Relaxed point defects in KLa3B24 (Im-3m)

Each is one defect in a periodic cell, named by the atoms that it adds and removes. Nearby atoms may have rearranged, and its site needn't be the most stable one. Unless it was free, the lattice is the bulk crystal's, which may come from another functional.

One interstitial H atom (B48HK2La6), relaxed in r2SCAN with the lattice free:
57
Lattice="0 -8.3526 0 0 0 8.3318 -8.3526 -8.3526 8.3319" pbc="T T T"
K 0 -8.326 0.003
B -2.082 -9.169 2.085
B -2.082 -7.483 2.085
B -0.841 -6.239 2.083
B -2.089 -4.991 2.089
B -2.089 -3.308 2.089
B -0.841 -2.06 2.083
B -2.088 -10.422 3.329
B -2.088 -6.229 3.329
K -4.176 -12.502 4.17
La -4.176 -8.326 4.212
La 0 -8.326 4.174
La 0 -4.15 4.174
B -2.096 -10.416 5.01
B -2.096 -6.236 5.01
B -5.023 -10.446 6.25
B -3.329 -10.446 6.25
B -5.023 -6.206 6.25
B -3.329 -6.206 6.25
B -2.074 -4.988 6.25
B -2.075 -3.311 6.249
B -2.056 -9.173 6.255
H -4.176 -8.326 6.252
B -2.056 -7.479 6.255
B -0.838 -6.224 6.255
B -0.838 -2.074 6.255
B -6.265 -14.599 7.495
B -6.265 -10.406 7.494
B -2.086 -10.406 7.494
B -2.086 -6.246 7.494
La -4.176 -12.502 8.33
La -4.176 -8.326 8.292
La 0 -4.15 8.33
B -6.272 -14.59 9.175
B -6.272 -10.414 9.175
B -2.079 -10.414 9.175
B -2.079 -6.238 9.175
B -7.51 -14.592 10.415
B -6.262 -13.344 10.421
B -6.262 -11.661 10.421
B -7.51 -10.412 10.415
B -5.019 -10.42 10.42
B -3.333 -10.42 10.42
B -6.27 -9.169 10.416
B -6.27 -7.483 10.416
B -5.019 -6.232 10.42
B -3.333 -6.232 10.42
B -6.264 -14.582 11.661
B -6.264 -10.422 11.661
B -6.256 -14.589 13.342
B -6.256 -10.416 13.341
B -7.514 -14.577 14.587
B -6.277 -13.34 14.581
B -6.277 -11.664 14.581
B -7.514 -10.427 14.586
B -6.296 -9.173 14.586
B -6.296 -7.479 14.586
